Relaxed point defects in CdZn3Sn4N8 (P1)

Each is one defect in a periodic cell, named by the atoms that it adds and removes. Nearby atoms may have rearranged, and its site needn't be the most stable one. Unless it was free, the lattice is the bulk crystal's, which may come from another functional.

One N vacancy (Cd4N31Sn16Zn12, charge -1), loosely relaxed in r2SCAN+rVV10:
63
Lattice="5.8832 -6.8131 -5.5203 5.8848 -6.8133 5.5222 -5.8981 -6.8262 5.5205" pbc="T T T"
N 6.357 -9.389 -3.275
Sn 5.357 -7.656 -2.762
N 5.37 -11.167 -0.762
N 2.673 -9.365 -0.737
N 5.328 -7.528 -0.709
N 2.433 -5.958 -0.688
Sn 0.497 -12.761 -0.006
Sn 6.385 -12.766 0.014
Sn 3.477 -11.126 -0.007
Sn 9.332 -11.1 -0.011
Cd 6.362 -9.356 0.019
Zn 3.433 -7.627 0.006
Sn 3.445 -4.287 0.02
Cd 0.48 -2.557 -0.016
Sn 0.496 -5.99 0.052
Cd 0.578 -9.377 0.202
N 9.304 -14.452 2.022
N 3.426 -7.651 2.049
N 3.403 -14.488 2.083
N 0.472 -12.779 2.077
N 6.406 -12.782 2.099
N 3.539 -11.162 2.059
N 9.268 -11.064 2.071
N 0.454 -6.004 2.119
N 3.419 -4.278 2.099
N 6.362 -16.181 2.226
N 6.372 -9.353 2.277
Sn 2.363 -9.441 2.538
Sn 8.361 -16.177 2.743
Zn 2.467 -12.775 2.737
Zn -0.52 -4.325 2.733
Sn 2.454 -16.196 2.778
Sn 5.363 -14.45 2.784
Zn 8.321 -12.794 2.775
Zn -0.678 -11.309 2.808
Zn 5.431 -11.105 2.772
Sn -0.566 -7.801 2.781
Sn 5.342 -7.62 2.773
Zn 2.422 -5.997 2.758
N 2.617 -9.363 4.659
N 5.364 -17.93 4.835
N 2.609 -16.173 4.832
N 2.426 -12.79 4.791
N -0.547 -11.177 4.77
N 5.359 -11.209 4.794
N -3.267 -9.361 4.836
N 5.318 -7.527 4.833
N -3.463 -5.962 4.809
N 2.437 -5.955 4.82
N 5.352 -14.43 4.857
N -0.601 -7.514 4.877
Sn 3.43 -11.091 5.441
Zn 3.423 -14.44 5.542
Sn 0.51 -12.775 5.531
Cd 0.504 -9.333 5.479
Zn 3.395 -7.656 5.471
Zn -2.476 -7.627 5.548
N 3.408 -11.069 7.53
N 3.311 -14.389 7.573
N 0.447 -12.749 7.604
Sn 2.475 -16.13 8.294
Zn 2.416 -12.723 8.268
Zn -0.505 -11.066 8.299

One Cd vacancy (Cd3N32Sn16Zn12, charge -1, atomic moments summing to 0.7 μB), loosely relaxed in r2SCAN+rVV10:
63
Lattice="5.8832 -6.8131 -5.5203 5.8848 -6.8133 5.5222 -5.8981 -6.8262 5.5205" pbc="T T T"
N 6.344 -9.366 -3.268
Sn 5.336 -7.622 -2.75
N 8.328 -12.766 -0.69
N 5.345 -11.201 -0.734
N 2.67 -9.346 -0.699
N 5.33 -7.539 -0.695
N 2.447 -5.972 -0.713
Sn 6.384 -12.79 0.002
Sn 0.524 -12.717 0.018
Sn 3.425 -11.086 -0.019
Sn 9.354 -11.078 0
Cd 6.336 -9.376 0.007
Zn 3.409 -7.658 0.001
Sn 0.533 -6.039 0.013
Sn 3.455 -4.304 -0.001
Cd 0.482 -2.555 -0.008
N 3.407 -14.484 2.058
N 9.281 -14.477 2.05
N 0.478 -12.783 2.086
N 6.364 -12.793 2.083
N 3.425 -11.096 2.066
N 9.294 -11.085 2.077
N 3.416 -7.64 2.059
N 0.486 -5.966 2.079
N 3.414 -4.267 2.079
N 6.359 -16.195 2.188
N 0.454 -9.402 2.3
N 6.35 -9.364 2.279
Zn 2.449 -12.783 2.747
Zn 8.325 -12.785 2.744
Zn -0.501 -11.083 2.738
Sn 2.431 -9.373 2.693
Sn -0.515 -7.676 2.726
Sn 2.445 -16.188 2.762
Sn 8.33 -16.189 2.817
Sn 5.361 -14.487 2.781
Zn 5.378 -11.115 2.761
Sn 5.352 -7.611 2.778
Zn 2.441 -5.962 2.77
Zn -0.516 -4.297 2.761
N 5.318 -18.021 4.725
N 2.582 -16.181 4.823
N 5.262 -14.361 4.818
N 2.437 -12.785 4.813
N -0.549 -11.198 4.786
N 5.374 -11.226 4.792
N -3.269 -9.374 4.825
N 2.678 -9.361 4.774
N -0.579 -7.548 4.801
N 5.34 -7.509 4.842
N -3.446 -5.972 4.814
Cd 0.515 -9.365 5.447
Zn 3.418 -14.475 5.526
Sn 0.504 -12.781 5.521
Sn 3.457 -11.112 5.51
Zn -2.459 -7.634 5.521
Zn 3.424 -7.633 5.518
N 3.398 -14.476 7.579
N 0.486 -12.776 7.6
N 3.406 -11.087 7.587
Sn 2.46 -16.188 8.287
Zn 2.452 -12.783 8.274
Zn -0.489 -11.076 8.273

One Zn vacancy (Cd4N32Sn16Zn11, charge -1, atomic moments summing to 0.7 μB), loosely relaxed in r2SCAN+rVV10:
63
Lattice="5.8832 -6.8131 -5.5203 5.8848 -6.8133 5.5222 -5.8981 -6.8262 5.5205" pbc="T T T"
N 6.346 -9.359 -3.253
Sn 5.354 -7.593 -2.755
N 5.349 -11.196 -0.753
N 2.622 -9.376 -0.704
N 5.307 -7.545 -0.693
N 2.436 -5.974 -0.708
Sn 0.495 -12.792 0.024
Sn 6.394 -12.775 0.006
Sn 3.448 -11.133 0.003
Sn 9.356 -11.125 0.007
Cd 0.481 -9.391 -0.005
Cd 6.358 -9.368 -0.006
Zn 3.416 -7.649 0.005
Sn 0.505 -5.965 -0.004
Sn 3.451 -4.304 -0.001
Cd 0.476 -2.544 0.008
N 3.509 -14.663 1.936
N 0.299 -12.745 2.03
N 3.571 -10.914 2.022
N 9.277 -14.487 2.064
N 6.381 -12.768 2.082
N 9.281 -11.073 2.081
N 3.387 -7.631 2.059
N 0.485 -5.955 2.071
N 3.398 -4.288 2.083
N 6.35 -16.192 2.268
N 0.464 -9.368 2.257
N 6.375 -9.336 2.252
Zn -0.517 -4.279 2.748
Sn 2.438 -16.19 2.782
Sn 8.353 -16.197 2.761
Sn 5.355 -14.432 2.778
Zn 8.341 -12.785 2.751
Zn -0.515 -11.103 2.764
Zn 5.408 -11.08 2.763
Sn 2.462 -9.381 2.769
Sn -0.53 -7.625 2.768
Sn 5.343 -7.61 2.759
Zn 2.43 -5.963 2.764
N 5.343 -18.011 4.762
N 2.621 -16.201 4.832
N 5.322 -14.376 4.83
N -0.551 -11.186 4.789
N 5.358 -11.18 4.787
N -3.275 -9.38 4.821
N 2.626 -9.372 4.824
N -0.556 -7.552 4.82
N 5.317 -7.55 4.808
N -3.458 -5.981 4.797
N 2.441 -5.973 4.822
N 2.45 -12.829 4.929
Zn 3.41 -14.456 5.522
Sn 0.527 -12.786 5.49
Sn 3.433 -11.157 5.485
Cd 0.484 -9.375 5.531
Zn -2.472 -7.636 5.496
Zn 3.43 -7.649 5.534
N 3.416 -14.472 7.594
N 0.455 -12.772 7.588
N 3.425 -11.084 7.588
Zn 2.424 -12.768 8.241
Sn 2.465 -16.177 8.285
Zn -0.522 -11.107 8.266

One Sn vacancy (Cd4N32Sn15Zn12, charge -4), loosely relaxed in r2SCAN+rVV10:
63
Lattice="5.8832 -6.8131 -5.5203 5.8848 -6.8133 5.5222 -5.8981 -6.8262 5.5205" pbc="T T T"
N 6.35 -9.368 -3.281
Sn 5.377 -7.61 -2.729
N 2.651 -9.376 -0.921
N 5.36 -11.174 -0.744
N 5.363 -7.57 -0.687
N 2.399 -5.956 -0.718
Sn 0.495 -12.776 -0.015
Sn 6.369 -12.777 0.011
Sn 3.43 -11.055 0.029
Sn 9.347 -11.104 0
Cd 6.367 -9.388 0.044
Zn 3.39 -7.709 -0.025
Sn 0.484 -5.982 0.003
Sn 3.434 -4.336 0.034
Cd 0.472 -2.548 -0.029
Cd 0.651 -9.366 0.121
N 3.461 -7.467 1.907
N 3.54 -11.257 2.017
N 3.383 -14.49 2.072
N 9.352 -14.363 2.108
N 0.479 -12.784 2.061
N 6.406 -12.826 2.081
N 9.241 -11.095 2.068
N 0.479 -5.963 2.07
N 3.396 -4.254 2.102
N 6.279 -16.205 2.202
N 0.337 -9.418 2.282
N 6.373 -9.359 2.296
Sn 8.36 -16.203 2.436
Zn 2.45 -12.693 2.718
Zn -0.515 -11.093 2.737
Zn 5.335 -11.095 2.72
Sn -0.518 -7.681 2.727
Sn 5.252 -7.64 2.725
Zn 2.447 -6.045 2.737
Sn 2.447 -16.185 2.768
Sn 5.343 -14.475 2.764
Zn 8.321 -12.775 2.772
Zn -0.508 -4.31 2.772
N 5.349 -17.973 4.794
N 2.611 -16.181 4.827
N 5.319 -14.401 4.828
N 2.414 -12.803 4.797
N -0.592 -11.264 4.777
N 5.353 -11.191 4.762
N -3.251 -9.384 4.837
N -0.608 -7.519 4.799
N 5.315 -7.54 4.8
N -3.465 -5.966 4.821
N 2.423 -5.942 4.808
Cd 0.465 -9.392 5.298
Zn 3.423 -14.454 5.535
Sn 3.447 -11.14 5.503
Zn -2.483 -7.612 5.541
Zn 3.434 -7.584 5.527
Sn 0.5 -12.801 5.567
N 2.586 -9.336 5.642
N 3.366 -14.455 7.579
N 0.51 -12.78 7.633
N 3.486 -11.218 7.611
Sn 2.474 -16.176 8.293
Zn 2.447 -12.787 8.31
Zn -0.504 -11.102 8.28

One Sn vacancy (Cd4N32Sn15Zn12, charge -3, atomic moments summing to 0.7 μB), loosely relaxed in r2SCAN+rVV10:
63
Lattice="5.8832 -6.8131 -5.5203 5.8848 -6.8133 5.5222 -5.8981 -6.8262 5.5205" pbc="T T T"
N 6.346 -9.367 -3.268
Sn 5.368 -7.608 -2.724
N 2.646 -9.36 -0.918
N 2.414 -12.781 -0.688
N 5.362 -11.182 -0.732
N 5.358 -7.566 -0.678
N 2.401 -5.959 -0.708
Sn 0.486 -12.773 -0.003
Sn 6.379 -12.793 0.002
Sn 3.423 -11.051 -0.04
Sn 9.348 -11.1 0.004
Cd 6.375 -9.385 0.034
Zn 3.392 -7.697 -0.044
Sn 0.482 -5.984 0.008
Sn 3.433 -4.323 0.017
Cd 0.466 -2.553 -0.013
Cd 0.63 -9.366 0.11
N 3.474 -7.473 1.908
N 3.554 -11.265 1.995
N 3.385 -14.468 2.069
N 9.342 -14.355 2.112
N 0.481 -12.781 2.071
N 6.38 -12.814 2.079
N 9.24 -11.098 2.07
N 0.477 -5.971 2.077
N 3.396 -4.269 2.093
N 6.28 -16.206 2.2
N 0.367 -9.424 2.275
N 6.37 -9.367 2.291
Sn 8.359 -16.198 2.425
Zn 2.435 -12.701 2.728
Zn -0.514 -11.085 2.735
Zn 5.362 -11.099 2.733
Sn -0.518 -7.701 2.724
Sn 5.299 -7.642 2.741
Zn 2.433 -6.037 2.742
Sn 2.445 -16.183 2.765
Sn 5.349 -14.483 2.771
Zn 8.31 -12.768 2.776
Zn -0.505 -4.315 2.776
N 5.347 -17.978 4.791
N 2.614 -16.181 4.82
N 5.315 -14.397 4.829
N 2.42 -12.797 4.798
N -0.59 -11.257 4.774
N 5.347 -11.193 4.767
N -3.265 -9.377 4.835
N -0.607 -7.525 4.796
N 5.318 -7.542 4.803
N 2.43 -5.944 4.804
Cd 0.471 -9.391 5.3
Zn 3.421 -14.456 5.537
Sn 3.448 -11.141 5.528
Zn -2.478 -7.62 5.534
Zn 3.437 -7.582 5.531
Sn 0.503 -12.791 5.556
N 2.592 -9.335 5.639
N 3.362 -14.455 7.581
N 0.494 -12.778 7.628
N 3.48 -11.221 7.634
Sn 2.479 -16.18 8.29
Zn 2.442 -12.796 8.312
Zn -0.506 -11.095 8.282

One interstitial N atom (Cd4N33Sn16Zn12, charge +1), loosely relaxed in r2SCAN+rVV10:
65
Lattice="5.8832 -6.8131 -5.5203 5.8848 -6.8133 5.5222 -5.8981 -6.8262 5.5205" pbc="T T T"
N 6.338 -9.343 -3.217
Sn 5.332 -7.601 -2.733
N 5.37 -11.212 -0.741
N 2.681 -9.689 -0.747
N 5.269 -7.528 -0.67
N 2.408 -5.83 -0.709
Sn 0.481 -12.784 0.043
Sn 6.432 -12.795 0.026
Sn 9.294 -11.128 0.011
Cd 6.322 -9.358 0.021
Sn 0.494 -5.949 0.02
Sn 3.441 -4.2 0.031
Cd 0.474 -2.561 0.041
Sn 3.538 -11.442 0.085
Cd 0.072 -9.346 0.154
N 2.325 -8.895 0.166
Zn 3.485 -7.235 0.153
N 3.379 -14.452 2.079
N 9.276 -14.425 2.061
N 0.458 -12.753 2.113
N 6.372 -12.757 2.092
N 3.429 -11.133 2.105
N 9.299 -11.061 2.083
N 3.468 -7.544 2.131
N 0.484 -5.945 2.093
N 3.408 -4.22 2.104
N 6.335 -16.17 2.249
N 0.406 -9.351 2.347
N 6.352 -9.347 2.269
Sn 8.342 -16.168 2.627
Sn 2.469 -9.331 2.592
Zn -0.523 -4.266 2.747
Sn 2.439 -16.157 2.807
Sn 5.333 -14.421 2.756
Zn 2.4 -12.778 2.806
Zn 8.316 -12.721 2.771
Zn -0.543 -11.099 2.813
Zn 5.403 -11.077 2.778
Sn -0.566 -7.578 2.825
Sn 5.397 -7.599 2.833
Zn 2.434 -5.903 2.769
N 2.633 -9.356 4.707
N 5.313 -18.02 4.792
N 5.27 -14.313 4.806
N 2.395 -12.786 4.835
N -0.565 -11.181 4.825
N 5.344 -11.176 4.79
N -3.304 -9.336 4.81
N -3.502 -6.086 4.792
N 2.446 -5.98 4.81
N 2.594 -16.179 4.864
N 5.323 -7.55 4.879
N -0.597 -7.532 4.879
Zn 3.368 -14.424 5.539
Sn 3.427 -11.098 5.456
Cd 0.518 -9.364 5.453
Zn 3.412 -7.657 5.48
Sn 0.483 -12.769 5.559
Zn -2.498 -7.7 5.562
N 3.401 -14.449 7.581
N 0.48 -12.75 7.629
N 3.41 -11.08 7.554
Sn 2.455 -16.164 8.277
Zn 2.431 -12.762 8.253
Zn -0.525 -11.086 8.288

One interstitial N atom (Cd4N33Sn16Zn12, charge +3), loosely relaxed in r2SCAN+rVV10:
65
Lattice="5.8832 -6.8131 -5.5203 5.8848 -6.8133 5.5222 -5.8981 -6.8262 5.5205" pbc="T T T"
N 6.399 -9.363 -3.28
Sn 5.321 -7.735 -2.709
N 5.399 -11.144 -0.761
N 8.394 -12.729 -0.693
N 2.608 -9.38 -0.736
N 5.312 -7.541 -0.685
N 2.413 -5.97 -0.714
Sn 6.426 -12.741 -0.004
Sn 3.507 -11.078 -0.024
Cd 6.453 -9.353 -0.047
Cd 0.526 -9.324 0.026
Zn 3.368 -7.626 -0.034
Sn 0.489 -5.972 -0.002
Sn 3.368 -4.285 -0.026
Cd 0.424 -2.641 -0.004
Sn 9.273 -11.077 0.151
N -0.328 -11.557 0.336
N -0.158 -11.969 1.583
N 0.62 -13.038 1.755
N 3.43 -14.461 2.042
N 9.306 -14.423 2.046
N 3.371 -11.066 2.044
N 3.302 -7.627 1.999
N 6.37 -12.762 2.061
N 0.488 -5.893 2.066
N 3.419 -4.263 2.062
N 9.139 -10.977 2.19
N 6.302 -9.349 2.182
N 6.346 -16.183 2.305
N 0.423 -9.268 2.264
Sn 5.245 -7.651 2.606
Sn 8.359 -16.172 2.732
Zn 5.377 -11.087 2.71
Zn -0.499 -4.267 2.743
Sn 2.499 -16.178 2.75
Sn 5.369 -14.417 2.776
Zn 2.626 -12.774 2.779
Zn 8.29 -12.747 2.781
Sn 2.417 -9.347 2.755
Sn -0.554 -7.527 2.771
Zn 2.425 -5.925 2.757
Zn -0.771 -10.701 2.983
N 5.333 -11.227 4.717
N 5.267 -7.639 4.671
N -3.19 -5.987 4.653
N 2.74 -16.186 4.799
N 5.322 -14.397 4.827
N 2.425 -12.777 4.784
N 2.641 -9.332 4.8
N -0.488 -7.531 4.819
N -0.58 -11.143 4.878
N -3.311 -9.303 4.855
Sn -5.069 -6.377 5.114
Zn 3.434 -14.435 5.517
Sn 0.503 -12.767 5.481
Sn 3.451 -11.091 5.464
Cd 0.535 -9.326 5.529
Zn -2.329 -7.679 5.535
Zn 3.424 -7.612 5.513
N 3.4 -14.443 7.544
N 3.444 -11.034 7.533
N 0.468 -12.777 7.599
Zn -0.513 -11.062 7.871
Zn 2.52 -12.724 8.124
Sn 2.355 -16.06 8.319

One interstitial N atom (Cd4N33Sn16Zn12, charge -3), loosely relaxed in r2SCAN+rVV10:
65
Lattice="5.8832 -6.8131 -5.5203 5.8848 -6.8133 5.5222 -5.8981 -6.8262 5.5205" pbc="T T T"
N 6.346 -9.413 -3.256
Sn 5.298 -7.707 -2.715
N 2.811 -9.289 -0.879
N 5.288 -11.176 -0.729
N 5.339 -7.565 -0.658
N 2.458 -5.976 -0.699
Sn 9.316 -11.13 -0.032
Cd 0.461 -9.312 -0.013
Zn 3.436 -7.652 0.014
Sn 0.539 -5.975 0.038
Sn 3.471 -4.306 -0.011
Cd 0.516 -2.431 0.008
Sn 6.359 -12.716 0.063
Sn 0.572 -12.565 0.1
Sn 3.338 -11.117 0.064
Cd 6.316 -9.397 0.056
N 1.518 -10.863 1.005
N 9.29 -14.479 1.965
N 3.391 -14.505 2.084
N 6.471 -12.803 2.129
N 9.31 -11.089 2.055
N 3.38 -7.734 2.061
N 0.478 -5.918 2.104
N 3.371 -4.293 2.059
N 6.333 -16.191 2.166
N 0.427 -12.919 2.18
N 3.78 -11.178 2.217
N 6.434 -9.309 2.306
Sn 2.374 -9.583 2.577
N 0.302 -9.212 2.554
Sn 8.345 -16.193 2.676
Sn 5.36 -14.446 2.728
Zn 2.462 -12.728 2.706
Zn -0.446 -11.093 2.705
Sn 2.436 -16.21 2.783
Zn 8.401 -12.807 2.758
Sn 5.33 -7.607 2.809
Zn 2.43 -6.029 2.759
Zn -0.555 -4.275 2.772
Zn 5.588 -11.079 2.854
Sn -0.612 -7.493 2.888
N 5.235 -17.989 4.663
N 2.664 -9.392 4.701
N -3.439 -6.056 4.721
N 2.572 -16.181 4.843
N 5.321 -14.339 4.794
N 2.458 -12.787 4.79
N -0.538 -11.211 4.775
N -3.232 -9.385 4.811
N 2.381 -5.974 4.81
N 5.46 -11.145 4.874
N 5.365 -7.422 4.856
N -0.616 -7.484 4.956
Sn 3.496 -11.108 5.433
Cd 0.517 -9.343 5.374
Zn 3.439 -7.646 5.44
Zn 3.422 -14.453 5.505
Sn 0.525 -12.794 5.486
Zn -2.525 -7.624 5.551
N 3.391 -14.42 7.543
N 3.399 -11.108 7.513
N 0.44 -12.779 7.553
Zn 2.384 -12.767 8.249
Zn -0.538 -11.103 8.215
Sn 2.535 -16.157 8.276

One interstitial N atom (Cd4N33Sn16Zn12, charge +2, atomic moments summing to 0.7 μB), loosely relaxed in r2SCAN+rVV10:
65
Lattice="5.8832 -6.8131 -5.5203 5.8848 -6.8133 5.5222 -5.8981 -6.8262 5.5205" pbc="T T T"
N 6.342 -9.344 -3.213
Sn 5.337 -7.609 -2.722
N 2.676 -9.635 -0.889
N 5.36 -11.194 -0.721
N 5.296 -7.533 -0.66
N 2.429 -5.875 -0.686
N 2.257 -8.821 -0.123
Sn 0.474 -12.781 0.046
Sn 6.432 -12.792 0.033
Sn 9.282 -11.14 0.014
Cd 6.355 -9.355 0.027
Sn 0.507 -5.951 0.034
Sn 3.441 -4.207 0.03
Cd 0.487 -2.556 0.049
Sn 3.55 -11.424 0.123
Cd 0.007 -9.364 0.192
Zn 3.56 -7.223 0.19
N 3.379 -14.441 2.078
N 9.286 -14.416 2.061
N 0.454 -12.76 2.113
N 6.372 -12.755 2.1
N 3.4 -11.076 2.125
N 9.303 -11.069 2.088
N 3.441 -7.604 2.132
N 0.485 -5.936 2.102
N 3.405 -4.23 2.101
N 6.307 -16.174 2.253
N 6.361 -9.353 2.271
Sn 8.323 -16.175 2.414
N 0.437 -9.343 2.353
Sn 2.447 -16.159 2.803
Sn 5.325 -14.412 2.772
Zn 2.387 -12.777 2.8
Zn 8.321 -12.731 2.787
Zn -0.541 -11.11 2.805
Zn 5.414 -11.073 2.782
Sn 2.457 -9.329 2.766
Sn -0.569 -7.567 2.817
Sn 5.396 -7.614 2.823
Zn 2.434 -5.907 2.766
Zn -0.508 -4.258 2.765
N 5.302 -18.025 4.793
N 5.28 -14.317 4.826
N 2.406 -12.802 4.826
N -0.568 -11.196 4.813
N 5.369 -11.177 4.785
N 2.621 -9.373 4.839
N -3.293 -9.335 4.815
N -3.501 -6.029 4.806
N 2.439 -5.992 4.806
N 2.609 -16.185 4.857
N 5.334 -7.555 4.867
N -0.606 -7.514 4.87
Sn 3.465 -11.155 5.469
Cd 0.439 -9.362 5.456
Zn 3.443 -7.631 5.486
Zn 3.363 -14.441 5.55
Sn 0.499 -12.763 5.561
Zn -2.499 -7.683 5.562
N 3.396 -14.448 7.587
N 0.468 -12.754 7.63
N 3.426 -11.107 7.557
Sn 2.463 -16.169 8.283
Zn 2.414 -12.768 8.265
Zn -0.542 -11.097 8.293

One interstitial N atom (Cd4N33Sn16Zn12, charge -2, atomic moments summing to 0.8 μB), loosely relaxed in r2SCAN+rVV10:
65
Lattice="5.8832 -6.8131 -5.5203 5.8848 -6.8133 5.5222 -5.8981 -6.8262 5.5205" pbc="T T T"
N 6.352 -9.409 -3.261
Sn 5.311 -7.703 -2.72
N 2.712 -9.292 -0.835
N 5.311 -11.165 -0.737
N 5.326 -7.568 -0.665
N 2.454 -5.966 -0.701
Sn 6.376 -12.724 0.041
Sn 3.377 -11.115 0.025
Sn 9.338 -11.121 -0.021
Cd 6.345 -9.383 0.047
Cd 0.475 -9.304 0.006
Zn 3.427 -7.643 0.008
Sn 0.531 -5.96 0.026
Sn 3.474 -4.302 -0.008
Cd 0.508 -2.45 0.001
Sn 0.577 -12.623 0.096
N 1.569 -10.884 1.054
N 9.293 -14.479 1.986
N 3.398 -14.51 2.072
N 6.455 -12.795 2.109
N 9.313 -11.086 2.061
N 3.382 -7.726 2.058
N 0.478 -5.914 2.094
N 3.391 -4.295 2.066
N 6.329 -16.187 2.185
N 0.438 -12.907 2.175
N 3.716 -11.198 2.193
N 6.41 -9.326 2.299
N 0.315 -9.213 2.42
Sn 2.396 -9.54 2.614
Sn 8.335 -16.185 2.689
Sn 5.357 -14.44 2.738
Zn 2.462 -12.772 2.732
Zn -0.458 -11.095 2.715
Sn 2.444 -16.214 2.776
Zn 8.391 -12.8 2.758
Zn 5.556 -11.092 2.834
Sn 5.331 -7.611 2.803
Zn 2.432 -6.017 2.755
Zn -0.548 -4.272 2.761
Sn -0.614 -7.498 2.852
N 5.297 -17.967 4.716
N 2.643 -9.386 4.719
N -3.426 -6.044 4.736
N 2.593 -16.186 4.834
N 5.319 -14.335 4.8
N 2.446 -12.791 4.801
N -0.534 -11.2 4.769
N 5.428 -11.145 4.85
N -3.236 -9.382 4.814
N 2.408 -5.963 4.81
N -0.594 -7.495 4.914
N 5.353 -7.435 4.852
Sn 3.476 -11.11 5.447
Cd 0.506 -9.347 5.415
Zn 3.419 -14.454 5.508
Sn 0.511 -12.794 5.492
Zn -2.504 -7.63 5.54
Zn 3.434 -7.645 5.458
N 3.374 -14.428 7.547
N 3.394 -11.097 7.53
N 0.436 -12.777 7.562
Zn -0.527 -11.102 8.241
Sn 2.515 -16.166 8.279
Zn 2.383 -12.766 8.251

One interstitial Zn atom (Cd4N32Sn16Zn13, charge +2), loosely relaxed in r2SCAN+rVV10:
65
Lattice="5.8832 -6.8131 -5.5203 5.8848 -6.8133 5.5222 -5.8981 -6.8262 5.5205" pbc="T T T"
N 6.354 -9.367 -3.258
Sn 5.371 -7.635 -2.653
N 8.14 -12.459 -0.851
N 5.268 -11.216 -0.756
N 2.436 -5.978 -0.706
N 2.588 -9.376 -0.626
N 5.303 -7.574 -0.607
Cd 6.377 -9.445 -0.075
Sn 0.482 -5.984 -0.08
Sn 0.458 -12.828 0.007
Sn 6.315 -12.785 0.015
Sn 3.391 -11.161 0.004
Sn 9.331 -11.005 0.015
Cd 0.431 -9.405 0.003
Zn 3.381 -7.63 0.041
Sn 3.459 -4.3 -0.037
Cd 0.508 -2.594 -0.002
N 3.424 -14.429 2.011
N 0.313 -5.938 1.98
N 3.416 -4.185 2.035
N 0.466 -12.824 2.079
N 6.392 -12.815 2.074
N 3.423 -11.152 2.074
N 9.344 -11.129 2.072
N 3.512 -7.753 2.132
N 9.302 -14.535 2.182
N 6.462 -9.527 2.194
N 6.323 -16.235 2.265
N 0.478 -9.393 2.257
Sn 5.555 -7.778 2.6
Zn 2.008 -5.38 2.639
Sn 2.475 -16.089 2.746
Zn 2.429 -12.804 2.745
Zn 8.333 -12.791 2.741
Zn 5.374 -11.159 2.746
Zn -0.489 -11.134 2.748
Sn 2.47 -9.462 2.739
Sn 5.348 -14.477 2.754
Sn -0.529 -7.654 2.76
Zn -0.614 -4.256 2.752
Sn 8.288 -16.242 2.854
Zn 3.448 -6.876 3.91
N 5.23 -7.557 4.713
N 5.3 -18.061 4.769
N 2.619 -16.111 4.8
N 5.299 -14.395 4.801
N 2.404 -12.824 4.792
N -0.542 -11.2 4.766
N 5.322 -11.179 4.762
N -3.28 -9.374 4.813
N 2.616 -9.437 4.816
N -0.564 -7.585 4.809
N -3.507 -6.013 4.809
Zn 3.415 -14.436 5.533
Sn 0.493 -12.781 5.521
Sn 3.432 -11.212 5.525
Cd 0.475 -9.39 5.534
Zn -2.469 -7.648 5.493
Zn 3.675 -8.209 5.88
N 3.413 -14.497 7.577
N 0.497 -12.808 7.593
N 3.357 -11.1 7.598
Sn 2.532 -16.233 8.283
Zn 2.445 -12.813 8.287
Zn -0.528 -11.155 8.274

One interstitial Sn atom (Cd4N32Sn17Zn12, charge +4), loosely relaxed in r2SCAN+rVV10:
65
Lattice="5.8832 -6.8131 -5.5203 5.8848 -6.8133 5.5222 -5.8981 -6.8262 5.5205" pbc="T T T"
N 6.38 -9.336 -3.3
Sn 5.335 -7.611 -2.772
N 5.378 -11.153 -0.694
N 5.313 -7.521 -0.72
N 2.423 -5.956 -0.709
N 2.562 -9.322 -0.567
N 2.358 -12.774 -0.535
Sn 0.285 -12.74 -0.176
Sn 3.476 -11.073 -0.05
Sn 6.414 -12.753 0.01
Sn 9.273 -11.074 0.008
Cd 0.403 -9.341 0.047
Cd 6.368 -9.306 -0.009
Zn 3.43 -7.592 0.028
Sn 0.535 -5.968 0.038
Sn 3.457 -4.306 0.008
Cd 0.466 -2.542 -0.027
Zn 2.184 -12.93 1.68
N 0.298 -12.758 1.926
N 9.268 -14.47 2.069
N 6.379 -12.794 2.092
N 3.436 -11.192 2.118
N 9.29 -11.069 2.079
N 3.396 -7.684 2.053
N 0.512 -5.944 2.091
N 3.422 -4.244 2.076
N 3.51 -14.401 2.168
N 6.438 -9.305 2.239
N 0.481 -9.367 2.276
N -2.399 -4.256 2.33
Sn 5.596 -14.643 2.6
Zn -0.538 -11.086 2.738
Zn 5.651 -10.989 2.673
Sn 5.335 -7.637 2.727
Sn 2.465 -16.186 2.784
Zn 8.373 -12.756 2.77
Sn 2.479 -9.392 2.786
Sn -0.473 -7.612 2.827
Zn 2.477 -5.963 2.762
Zn -0.39 -4.262 2.821
Sn 8.411 -16.145 2.906
Sn 3.835 -12.732 3.654
N 5.192 -14.218 4.641
N 5.249 -17.882 4.72
N 5.169 -11.303 4.731
N 2.594 -16.134 4.831
N -0.558 -11.206 4.753
N 2.621 -9.327 4.842
N 5.249 -7.599 4.772
N 2.436 -5.943 4.809
N -3.297 -9.383 4.872
N -0.547 -7.54 4.883
N 2.512 -12.698 5.184
Cd 0.48 -9.417 5.44
Zn -2.441 -7.68 5.407
Sn 0.476 -12.773 5.534
Zn 3.374 -7.592 5.534
Zn 3.39 -14.591 5.752
Sn 3.423 -10.891 5.842
N 0.494 -12.796 7.618
N 3.454 -14.459 7.711
N 0.605 -9.554 7.714
Zn -0.543 -11.151 8.238
Sn 2.51 -16.185 8.337
Zn 2.431 -12.796 8.318
